Relaxed structures: amorphous C56H26B10N8 at 2.600 g/cm³

A learned potential made each cell by melting and quenching, and DFT then relaxed it at 0 K.

A cell of the glass, at a fixed density (B12C69H32N10), relaxed in r2SCAN+rVV10:
123
Lattice="8.972 0 0 0 8.972 0 0 0 8.972" pbc="T T T"
H 4.125 7.238 0.129
C 3.438 3.554 0.212
H 1.58 7.083 0.199
C 4.712 1.243 0.353
H 4.932 5.116 0.449
H 0.436 8.957 0.369
C 5.784 5.797 0.503
C 5.129 7.235 0.506
H 5.491 0.52 0.607
C 2.784 8.876 0.678
H 1.22 2.383 0.775
C 0.142 2.329 0.861
C 2.089 7.612 1.005
H 6.769 1.155 1.264
B 7.602 8.201 1.294
C 8.392 3.547 1.424
C 8.836 4.945 1.405
H 3.858 6.451 1.442
C 0.022 8.826 1.388
C 3.479 2.999 1.512
H 7.945 5.534 1.541
C 4.072 1.668 1.698
B 2.249 5.154 1.694
C 7.183 3.129 1.847
N 2.91 6.534 1.763
C 5.296 7.991 1.773
C 8.749 1.274 1.91
C 6.316 5.48 1.911
C 3.113 0.444 2.007
C 7.231 1.665 2.115
C 1.118 8.069 2.102
C 2.933 3.908 2.389
C 6.172 4.052 2.381
C 0.813 5.4 2.494
C 6.594 7.856 2.463
H 1.467 2.304 2.628
H 2.969 6.825 2.731
C 4.356 8.746 2.653
C 6.544 6.348 2.93
C 0.672 6.884 2.871
C 1.859 0.237 2.979
C 4.86 1.254 2.965
C 0.872 1.489 3.022
B 4.644 4.102 2.957
H 4.409 5.254 3.108
C 6.385 1.317 3.329
H 2.579 3.596 3.35
H 8.2 4.653 3.563
H 4.722 6.841 3.602
C 6.621 8.813 3.673
C 0.272 4.771 3.832
H 3.081 2.085 3.9
C 6.417 3.923 3.901
C 4.461 7.861 3.913
C 4.142 1.94 4.122
H 2.708 6.843 4.162
C 0.429 7.058 4.162
H 7.596 8.676 4.156
C 0.337 2.071 4.289
H 2.707 5.185 4.253
C 4.761 3.322 4.361
B 6.396 2.534 4.531
B 6.55 5.417 4.526
C 2.153 8.782 4.459
C 0.54 3.494 4.584
N 5.59 8.397 4.572
C 3.198 7.674 4.672
C 0.177 5.86 4.935
H 2.355 0.711 5.031
H 4.185 1.35 5.02
C 0.888 8.188 4.996
C 2.855 4.713 5.219
C 8.745 1.415 5.38
B 1.879 3.532 5.42
H 8.808 3.675 5.404
C 4.26 4.282 5.45
C 8.795 0.066 5.49
C 5.326 5.402 5.478
C 7.717 5.862 5.572
H 6.626 0.364 5.908
C 5.699 8.788 5.917
N 6.539 2.422 6.021
C 3.453 6.985 6.06
C 1.083 6.058 6.167
C 2.548 5.774 6.274
C 4.883 6.537 6.305
C 7.33 7.073 6.394
C 0.845 7.522 6.434
B 7.894 2.126 6.504
N 1.972 2.671 6.548
N 4.781 0.784 6.57
C 8.398 8.109 6.596
C 5.906 7.561 6.715
H 2.722 0.306 6.761
B 5.599 1.888 6.947
H 0.686 5.387 6.884
H 3.208 7.658 6.864
H 2.882 2.693 6.993
C 5.34 5.272 6.986
C 4.225 4.341 7.155
C 7.598 5.873 7.209
H 1.499 7.972 7.173
C 3.638 0.435 7.308
N 8.565 3.139 7.439
B 1.025 3.335 7.417
C 3.112 5.302 7.676
N 7.931 1.217 7.838
B 7.982 8.802 7.906
C 6.428 5.277 7.951
H 3.631 6.173 8.041
C 4.345 3.352 8.224
H 6.722 4.263 8.192
N 8.597 6.034 8.216
B 6.001 7.74 8.306
C 8.523 2.208 8.448
C 5.346 2.315 8.43
N 1.264 4.153 8.475
C 3.616 0.462 8.667
H 6.223 2.745 8.912
C 2.486 4.66 8.948
B 0.26 5.041 8.936
H 8.119 6.606 8.894
N 7.207 8.162 8.905

A cell of the glass, at a fixed density (B12C69H32N10), relaxed in r2SCAN+rVV10:
123
Lattice="8.972 0 0 0 8.972 0 0 0 8.972" pbc="T T T"
C 6.521 1.091 0.111
C 7.821 1.829 0.101
C 4.572 2.618 0.126
H 7.683 4.191 0.163
N 5.023 7.967 0.218
H 6.471 6.256 0.305
C 2.082 8.248 0.349
B 5.692 5.427 0.433
H 3.345 3.921 0.548
C 0.522 8.34 0.489
H 5.382 3.125 0.637
C 1.525 2.951 0.785
H 7.517 7.596 0.931
C 2.468 5.618 0.997
C 8.555 7.318 1.022
C 2.336 1.653 1.067
C 8.661 5.836 1.148
C 2.518 4.169 1.218
C 3.849 1.923 1.323
C 8.17 2.256 1.344
H 0.72 5.659 1.374
H 8.965 4.1 1.508
C 4.396 8.224 1.516
C 6.248 0.967 1.591
C 0.341 3.125 1.726
N 5.627 4.859 1.723
C 2.856 7.931 1.653
H 6.697 -0.001 1.874
B 4.745 0.71 1.928
H 4.913 4.168 1.865
C 2.682 6.509 2
N 0.021 8.174 2.1
H 4.856 7.517 2.219
C 7.141 1.928 2.338
C 1.953 1.108 2.44
C 3.81 2.719 2.531
C 3.167 3.908 2.5
B 6.756 4.464 2.461
C 7.926 5.525 2.5
H 0.854 7.795 2.53
H 7.311 6.407 2.668
C 2.391 8.826 2.779
N 6.613 3.093 3.02
C 0.763 3.169 3.157
H 0.882 6.02 3.176
B 8.037 8.596 3.297
C 2.904 6.114 3.357
N 4.741 0.892 3.454
N 7.786 1.175 3.491
C 1.484 1.965 3.48
C 3.396 4.807 3.512
C 0.01 5.553 3.633
H 5.978 6.983 3.62
H 8.633 1.703 3.709
C 4.3 2.102 3.666
B 6.5 8.037 3.716
C 0.582 4.205 4.052
C 2.352 8.371 4.122
C 5.735 0.335 4.363
C 6.316 2.834 4.415
C 2.581 6.988 4.404
H 7.808 4.149 4.525
C 6.839 1.394 4.608
C 4.758 2.914 4.746
C 4.117 4.297 4.666
C 8.354 7.839 4.667
C 1.644 1.634 4.817
C 8.652 6.491 4.784
H 4.601 7.156 4.792
C 2.185 0.376 5.138
C 7.024 3.853 5.209
H 5.237 0.167 5.316
C 4.94 5.265 5.339
H 3.204 4.139 5.385
C 0.996 4.03 5.489
C 6.241 5.057 5.511
H 0.423 0.186 5.712
C 4.338 6.569 5.678
H 4.604 2.503 5.752
C 2.8 6.512 5.789
C 7.574 1.105 5.889
C 1.068 2.535 5.864
C 8.391 8.803 5.869
B 2.279 4.913 6.117
C 8.442 5.902 6.166
C 6.965 6.048 6.212
C 7.782 3.495 6.449
C 2.347 0.026 6.527
C 8.51 2.177 6.488
C 8.891 4.493 6.504
H 4.771 8.406 6.533
H 6.777 0.956 6.616
C 6.384 7.095 6.784
C 4.946 7.344 6.782
H 1.155 7.363 6.795
C 2.225 7.531 6.831
H 8.868 6.56 6.904
B 1.981 2.538 7.195
N 2.925 3.832 7.237
H 7.139 3.607 7.323
N 8.4 8.419 7.268
H 5.124 5.438 7.439
C 2.338 1.012 7.486
H 5.902 2.405 7.482
H 4.839 1.046 7.599
B 1.901 4.958 7.789
C 7.169 7.823 7.756
C 8.847 1.877 8.011
C 0.479 4.374 7.955
B 4.074 3.82 8.149
B 0.053 0.309 8.234
C 5.419 1.753 8.206
H 7.732 5.559 8.174
B 4.257 7.418 8.169
C 0.933 2.934 8.323
N 4.955 4.94 8.29
C 2.685 7.292 8.26
H 7.503 7.009 8.367
N 2.376 5.967 8.674
B 6.244 8.609 8.701
H 3.605 0.502 8.889
C 2.534 0.635 8.905
C 8.355 5.002 8.851

A cell of the glass, at a fixed density (B12C69H32N10), relaxed in r2SCAN+rVV10:
123
Lattice="8.972 0 0 0 8.972 0 0 0 8.972" pbc="T T T"
C 8.76 4.172 0.037
H 6.654 2.315 0.23
C 2.569 5.672 0.222
C 1.216 7.891 0.231
C 7.422 4.082 0.328
C 2.196 4.248 0.283
N 5.32 8.37 0.399
N 7.75 6.841 0.636
H 5.12 5.802 0.651
H 8.726 6.653 0.731
C 5.846 0.584 0.826
C 4.613 3.429 0.798
C 1.977 6.784 0.919
C 1.316 0.099 0.999
C 0.481 1.26 1.023
C 0.912 4.008 1.019
C 3.228 3.384 1.067
C 5.43 6.354 1.532
C 4.757 7.683 1.544
C 7.007 3.446 1.558
B 6.918 6.495 1.638
B 3.193 7.585 1.602
C 5.652 3.155 1.737
C 1.093 2.64 1.779
B 8.221 1.037 1.926
C 2.376 8.85 1.988
C 5.524 0.836 2.112
C 2.57 2.704 2.084
C 0.847 4.976 2.141
C 1.229 6.27 2.092
H 2.942 0.772 2.164
H 8.549 8.019 2.175
C 7.818 2.499 2.459
H 5.22 4.591 2.478
N 8.024 8.755 2.6
N 5.065 5.6 2.69
H 3.312 6.881 2.743
C 5.591 2.125 2.836
H 7.758 5.134 2.83
C 5.042 8.597 2.812
C 0.197 2.907 2.976
N 7.333 6.051 2.989
B 3.72 5.732 3.086
C 1.689 8.363 3.216
H 4.041 8.833 3.24
C 3.136 2.167 3.299
C 0.414 4.338 3.325
C 1.207 7.082 3.261
H 8.073 6.573 3.438
C 6.936 2.231 3.628
C 4.427 2.158 3.714
H 0.392 2.277 3.825
B 6.107 5.726 3.88
N 3.045 5.05 3.973
B 7.863 8.8 4.004
H 0.451 0.723 4.17
C 1.461 0.334 4.292
B 5.53 8.362 4.297
N 7.417 1.076 4.404
C 2.388 1.508 4.427
C 0.384 5.033 4.48
N 6.11 4.46 4.567
C 0.979 6.374 4.556
B 6.931 3.33 4.723
B 2.539 6.09 4.721
H 1.493 3.37 4.841
H 3.177 0.977 4.944
H 3.514 3.929 4.931
C 5.897 6.983 4.993
C 4.779 1.742 5.089
N 8.155 7.741 5.129
C 5.372 0.52 5.37
H 7.378 1.294 5.389
C 1.995 2.588 5.383
H 0.067 4.57 5.388
H 5.562 4.579 5.415
C 3.415 7.065 5.538
C 0.556 7.367 5.57
C 1.456 8.574 5.616
C 7.208 6.966 5.671
C 3.25 3.361 5.854
C 4.778 6.572 5.873
N 7.57 3.103 5.988
C 2.828 8.149 6.093
C 4.412 2.571 6.163
H 2.512 5.242 6.299
C 1.119 2.083 6.511
B 0.816 0.614 6.588
H 7.059 3.737 6.589
C 5.878 0.389 6.662
C 7.503 6.009 6.731
B 8.778 2.945 6.765
C 5.086 5.598 6.769
H 3.592 0.925 6.942
C 2.895 4.369 6.856
C 0.724 6.801 6.989
H 6.265 8.402 6.975
H 7.945 8.798 6.991
H 1.753 6.491 7.066
C 8.804 5.657 7.152
C 3.341 8.892 7.233
C 6.396 5.345 7.291
C 5.093 2.546 7.377
C 8.775 0.08 7.649
C 5.925 1.433 7.568
C 0.311 4.297 7.62
C 4.126 4.867 7.608
H 4.207 8.456 7.687
C 1.836 2.436 7.785
C 1.834 3.922 7.823
H 2.857 2.095 7.871
H 2.597 0.027 8.014
H 8.428 2.247 8
C 0.538 7.867 8.02
C 5.011 3.769 8.345
C 6.387 4.421 8.33
H 3.967 6.942 8.322
C 3.61 5.939 8.444
H 1.326 2.053 8.634
H 7.455 6.847 8.648
B 8.302 1.165 8.671
C 6.671 1.322 8.843
H 5.939 7.813 8.797

A cell of the glass, at a fixed density (B12C69H32N10), relaxed in r2SCAN+rVV10:
123
Lattice="8.972 0 0 0 8.972 0 0 0 8.972" pbc="T T T"
C 1.384 0.031 0.103
C 2.497 2.853 0.052
H 4.863 6.772 0.116
H 2.686 5.726 0.244
H 6.458 7.756 0.341
B 2.526 7.825 0.403
N 8.035 0.767 0.491
C 4.734 1.98 0.476
C 4.029 8.443 0.451
C 6.565 3.953 0.621
H 8.124 5.632 0.583
H 3.725 0.505 0.72
C 8.961 8.831 0.702
H 1.802 0.666 0.901
C 6.66 0.704 1.041
C 5.848 5.148 1.003
C 8.933 3.586 1.129
H 0.782 6.151 1.06
C 2.406 3.706 1.168
C 6.335 8.251 1.325
C 7.603 3.692 1.577
C 8.684 7.773 1.619
C 1.142 4.049 1.696
C 4.881 8.069 1.721
C 5.001 2.269 1.807
C 0.781 6.82 1.925
C 2.189 7.358 1.926
C 6.188 1.631 2.101
H 0.508 2.069 2.074
C 3.34 3.994 2.15
C 7.404 7.592 2.053
C 4.532 6.728 2.261
C 5.638 5.719 2.437
C 3.226 6.418 2.397
H 2.26 8.263 2.512
H 4.66 8.828 2.475
N 0.368 1.356 2.777
C 4.365 3.205 2.763
C 0.356 5.851 2.934
C 7.259 3.547 2.965
C 1.334 4.739 3.03
C 2.857 5.106 3.026
C 6.93 6.59 3.007
C 6.963 2.113 3.208
C 8.061 5.701 3.325
B 1.339 0.598 3.445
N 2.733 1.001 3.391
C 8.117 1.218 3.384
H 0.706 2.873 3.573
B 5.151 4.582 3.581
B 3.36 2.389 3.885
C 7.64 4.508 4.035
H 0.487 7.564 3.992
H 6.036 0.238 4.066
H 6.351 2.052 4.115
C 1.047 3.72 4.116
C 8.066 0.157 4.199
C 3.602 0.446 4.252
C 3.752 5.043 4.276
C 6.516 7.201 4.346
C 0.468 8.585 4.328
H 3.707 8.358 4.477
H 1.166 5.954 4.551
H 3.953 6.064 4.596
C 6.74 8.649 4.699
N 4.282 1.433 4.785
C 2.275 3.134 4.848
C 6.331 4.839 4.848
C 8.751 4.029 4.934
H 2.439 6.917 4.915
C 6.219 6.281 5.279
N 1.694 6.365 5.312
C 3.152 4.262 5.438
H 0.804 8.662 5.365
C 8.291 2.755 5.498
C 1.665 2.126 5.816
C 6.963 2.637 5.768
C 6.264 3.887 5.91
C 0.317 1.921 6.009
H 3.952 3.817 6.042
H 4.15 7.203 5.988
C 6.38 0.076 6.136
B 4.783 1.566 6.143
H 2.488 0.202 6.219
B 8.856 4.919 6.227
B 0.767 7.121 6.161
B 2.297 5.29 6.305
N 8.586 6.394 6.399
C 6.288 1.57 6.498
C 5.919 6.685 6.634
C 2.36 1.158 6.742
N 3.416 7.404 6.654
H 1.396 3.585 6.82
H 8.547 0.086 6.896
H 1.171 7.926 6.899
H 8.057 4.347 7.031
N 1.173 4.565 6.99
C 5.882 8.114 7.016
C 8.971 1.05 7.159
C 5.998 4.29 7.23
C 3.708 1.512 7.267
C 3.082 6.184 7.312
H 3.826 8.013 7.333
H 3.949 5.616 7.61
C 5.79 5.668 7.564
H 3.903 0.551 7.773
B 8.205 6.689 7.755
C 1.333 1.021 7.861
C 6.594 1.998 7.945
B 0.032 4.426 7.974
H 4.185 3.44 8.081
H 7.859 7.752 8.098
B 8.112 1.759 8.299
C 6.367 3.436 8.278
B 5.197 8.77 8.311
C 3.78 2.485 8.45
C 1.361 2.363 8.535
H 1.374 6.281 8.458
N 8.522 5.658 8.634
N 2.377 6.465 8.574
C 0.065 3.003 8.74
C 5.788 1.133 8.866
C 5.465 5.911 8.924
